Relaxed structures from a DFT study of the reaction H(g) + Br* → HBr(g) (abstraction by a radical) at a surface Si atom on Br-covered Si(001)-2×1

They can include metastable forms and reference structures, such as a clean host or a free molecule. Learned potentials proposed many of the starting structures, and made any amorphous part.

A slab (Br16H32Si112), relaxed in r2SCAN+rVV10 with the first 64 atoms held:
160
Lattice="15.3748 0 0 0 15.3748 0 0 0 25" pbc="T T F"
H 1.922 0.789 6
H 5.766 0.789 6
H 9.609 0.789 6
H 13.453 0.789 6
H 1.922 3.055 6
H 5.766 3.055 6
H 9.609 3.055 6
H 13.453 3.055 6
H 1.922 4.633 6
H 5.766 4.633 6
H 9.609 4.633 6
H 13.453 4.633 6
H 1.922 6.899 6
H 5.766 6.899 6
H 9.609 6.899 6
H 13.453 6.899 6
H 1.922 8.476 6
H 5.766 8.476 6
H 9.609 8.476 6
H 13.453 8.476 6
H 1.922 10.742 6
H 5.766 10.742 6
H 9.609 10.742 6
H 13.453 10.742 6
H 1.922 12.32 6
H 5.766 12.32 6
H 9.609 12.32 6
H 13.453 12.32 6
H 1.922 14.586 6
H 5.766 14.586 6
H 9.609 14.586 6
H 13.453 14.586 6
Si 1.922 1.922 6.968
Si 5.766 1.922 6.968
Si 9.609 1.922 6.968
Si 13.453 1.922 6.968
Si 1.922 5.766 6.968
Si 5.766 5.766 6.968
Si 9.609 5.766 6.968
Si 13.453 5.766 6.968
Si 1.922 9.609 6.968
Si 5.766 9.609 6.968
Si 9.609 9.609 6.968
Si 13.453 9.609 6.968
Si 1.922 13.453 6.968
Si 5.766 13.453 6.968
Si 9.609 13.453 6.968
Si 13.453 13.453 6.968
Si 0 1.922 8.327
Si 3.844 1.922 8.327
Si 7.687 1.922 8.327
Si 11.531 1.922 8.327
Si 0 5.766 8.327
Si 3.844 5.766 8.327
Si 7.687 5.766 8.327
Si 11.531 5.766 8.327
Si 0 9.609 8.327
Si 3.844 9.609 8.327
Si 7.687 9.609 8.327
Si 11.531 9.609 8.327
Si 0 13.453 8.327
Si 3.844 13.453 8.327
Si 7.687 13.453 8.327
Si 11.531 13.453 8.327
Si 3.874 0 9.684
Si 7.657 0 9.685
Si 11.562 0 9.684
Si 15.343 0 9.685
Si 3.875 3.845 9.684
Si 7.657 3.843 9.685
Si 11.562 3.844 9.684
Si 15.345 3.844 9.684
Si 3.874 7.687 9.685
Si 7.656 7.687 9.685
Si 11.562 7.687 9.684
Si 15.343 7.688 9.685
Si 3.876 11.531 9.685
Si 7.657 11.531 9.685
Si 11.562 11.531 9.684
Si 15.345 11.531 9.685
Si 1.922 0 10.964
Si 9.61 -0.001 10.964
Si 1.923 3.846 10.964
Si 9.61 3.843 10.965
Si 1.922 7.689 10.962
Si 9.609 7.687 10.964
Si 1.922 11.532 10.964
Si 9.61 11.53 10.964
Si 5.765 0 11.121
Si 13.452 0 11.12
Si 5.766 3.844 11.12
Si 13.453 3.844 11.12
Si 5.765 7.687 11.12
Si 13.452 7.688 11.12
Si 5.766 11.531 11.121
Si 13.453 11.532 11.12
Si 1.923 1.923 12.284
Si 9.609 1.922 12.286
Si 1.922 5.768 12.285
Si 9.61 5.766 12.286
Si 1.922 9.61 12.286
Si 9.609 9.608 12.285
Si 1.922 13.453 12.286
Si 9.61 13.452 12.285
Si 5.765 1.922 12.518
Si 13.453 1.922 12.517
Si 5.765 5.765 12.518
Si 13.452 5.765 12.516
Si 5.765 9.609 12.518
Si 13.453 9.609 12.517
Si 5.766 13.453 12.518
Si 13.453 13.453 12.517
Si 0.093 1.921 13.765
Si 3.75 1.922 13.767
Si 7.78 1.921 13.767
Si 11.438 1.923 13.768
Si 0.092 5.767 13.766
Si 3.75 5.766 13.767
Si 7.78 5.766 13.767
Si 11.439 5.766 13.767
Si 0.092 9.609 13.765
Si 3.75 9.609 13.768
Si 7.78 9.608 13.766
Si 11.436 9.609 13.767
Si 0.093 13.454 13.767
Si 3.751 13.453 13.768
Si 7.781 13.452 13.766
Si 11.438 13.452 13.767
Si 0.713 0 14.978
Si 3.13 0 14.977
Si 8.402 -0.001 14.976
Si 10.819 0 14.976
Si 0.714 3.844 14.974
Si 3.129 3.845 14.977
Si 8.402 3.843 14.975
Si 10.817 3.844 14.977
Si 0.714 7.688 14.976
Si 3.13 7.687 14.979
Si 8.402 7.687 14.976
Si 10.817 7.687 14.977
Si 0.714 11.531 14.975
Si 3.129 11.531 14.977
Si 8.401 11.53 14.976
Si 10.817 11.53 14.978
Br 3.861 0.002 17.074
Br 11.55 0.003 17.073
Br 15.358 0.002 17.075
Br 3.859 3.845 17.074
Br 7.668 3.837 17.071
Br 11.544 3.843 17.076
Br 15.353 3.846 17.069
Br 3.859 7.689 17.077
Br 7.668 7.684 17.073
Br 11.551 7.687 17.073
Br 15.359 7.691 17.074
Br 3.86 11.531 17.075
Br 7.668 11.528 17.073
Br 11.545 11.53 17.075
Br 15.351 11.533 17.07
Br 7.67 15.369 17.073

A slab (Br15H32Si112, net moment 1 μB), relaxed in r2SCAN+rVV10 with the first 64 atoms held:
159
Lattice="15.3748 0 0 0 15.3748 0 0 0 25" pbc="T T F"
H 1.922 0.789 6
H 5.766 0.789 6
H 9.609 0.789 6
H 13.453 0.789 6
H 1.922 3.055 6
H 5.766 3.055 6
H 9.609 3.055 6
H 13.453 3.055 6
H 1.922 4.633 6
H 5.766 4.633 6
H 9.609 4.633 6
H 13.453 4.633 6
H 1.922 6.899 6
H 5.766 6.899 6
H 9.609 6.899 6
H 13.453 6.899 6
H 1.922 8.476 6
H 5.766 8.476 6
H 9.609 8.476 6
H 13.453 8.476 6
H 1.922 10.742 6
H 5.766 10.742 6
H 9.609 10.742 6
H 13.453 10.742 6
H 1.922 12.32 6
H 5.766 12.32 6
H 9.609 12.32 6
H 13.453 12.32 6
H 1.922 14.586 6
H 5.766 14.586 6
H 9.609 14.586 6
H 13.453 14.586 6
Si 1.922 1.922 6.968
Si 5.766 1.922 6.968
Si 9.609 1.922 6.968
Si 13.453 1.922 6.968
Si 1.922 5.766 6.968
Si 5.766 5.766 6.968
Si 9.609 5.766 6.968
Si 13.453 5.766 6.968
Si 1.922 9.609 6.968
Si 5.766 9.609 6.968
Si 9.609 9.609 6.968
Si 13.453 9.609 6.968
Si 1.922 13.453 6.968
Si 5.766 13.453 6.968
Si 9.609 13.453 6.968
Si 13.453 13.453 6.968
Si 0 1.922 8.327
Si 3.844 1.922 8.327
Si 7.687 1.922 8.327
Si 11.531 1.922 8.327
Si 0 5.766 8.327
Si 3.844 5.766 8.327
Si 7.687 5.766 8.327
Si 11.531 5.766 8.327
Si 0 9.609 8.327
Si 3.844 9.609 8.327
Si 7.687 9.609 8.327
Si 11.531 9.609 8.327
Si 0 13.453 8.327
Si 3.844 13.453 8.327
Si 7.687 13.453 8.327
Si 11.531 13.453 8.327
Si 3.874 0 9.685
Si 7.656 0 9.685
Si 11.558 0 9.687
Si 15.342 0 9.684
Si 3.874 3.843 9.684
Si 7.659 3.843 9.682
Si 11.565 3.844 9.685
Si 15.342 3.844 9.684
Si 3.873 7.687 9.682
Si 7.659 7.687 9.682
Si 11.564 7.687 9.683
Si 15.343 7.687 9.684
Si 3.874 11.532 9.684
Si 7.659 11.532 9.682
Si 11.565 11.531 9.685
Si 15.342 11.531 9.684
Si 1.921 0 10.963
Si 9.604 0 10.971
Si 1.92 3.843 10.962
Si 9.611 3.84 10.963
Si 1.921 7.687 10.962
Si 9.612 7.687 10.96
Si 1.92 11.532 10.962
Si 9.611 11.535 10.963
Si 5.766 0 11.122
Si 13.451 0 11.12
Si 5.768 3.838 11.115
Si 13.454 3.847 11.125
Si 5.765 7.687 11.112
Si 13.453 7.687 11.123
Si 5.768 11.536 11.115
Si 13.454 11.527 11.125
Si 1.92 1.921 12.285
Si 9.603 1.924 12.293
Si 1.919 5.765 12.283
Si 9.615 5.767 12.28
Si 1.919 9.609 12.283
Si 9.615 9.608 12.28
Si 1.92 13.453 12.285
Si 9.603 13.451 12.293
Si 5.766 1.922 12.52
Si 13.451 1.922 12.519
Si 5.766 5.763 12.503
Si 13.455 5.771 12.528
Si 5.765 9.612 12.503
Si 13.455 9.604 12.528
Si 5.766 13.453 12.52
Si 13.451 13.453 12.519
Si 7.777 5.767 13.75
Si 7.777 9.607 13.75
Si 0.091 1.921 13.768
Si 3.749 1.922 13.766
Si 7.775 1.924 13.782
Si 11.436 1.923 13.769
Si 0.1 5.773 13.778
Si 3.755 5.759 13.752
Si 11.434 5.768 13.773
Si 0.1 9.601 13.778
Si 3.754 9.616 13.752
Si 11.435 9.607 13.773
Si 0.091 13.453 13.768
Si 3.749 13.453 13.766
Si 7.775 13.451 13.782
Si 11.436 13.452 13.769
Si 8.399 7.687 14.932
Si 0.714 0 14.978
Si 3.13 0 14.975
Si 8.403 0 14.985
Si 10.818 0 14.979
Si 0.714 3.843 14.976
Si 3.129 3.844 14.974
Si 10.814 3.844 14.978
Si 8.398 3.859 14.973
Si 0.75 7.687 14.997
Si 3.171 7.687 14.959
Si 10.793 7.688 14.983
Si 0.714 11.531 14.976
Si 3.129 11.531 14.974
Si 8.398 11.516 14.973
Si 10.814 11.531 14.978
Br 4.062 7.687 17.001
Br 3.867 0 17.071
Br 7.681 -0.001 17.088
Br 11.556 0.001 17.074
Br 15.364 -0.001 17.077
Br 3.85 3.846 17.075
Br 11.54 3.84 17.077
Br 15.353 3.841 17.072
Br 7.667 3.985 17.072
Br 0.056 7.687 17.108
Br 11.543 7.689 17.081
Br 7.667 11.388 17.072
Br 3.85 11.532 17.075
Br 11.54 11.536 17.077
Br 15.353 11.532 17.072
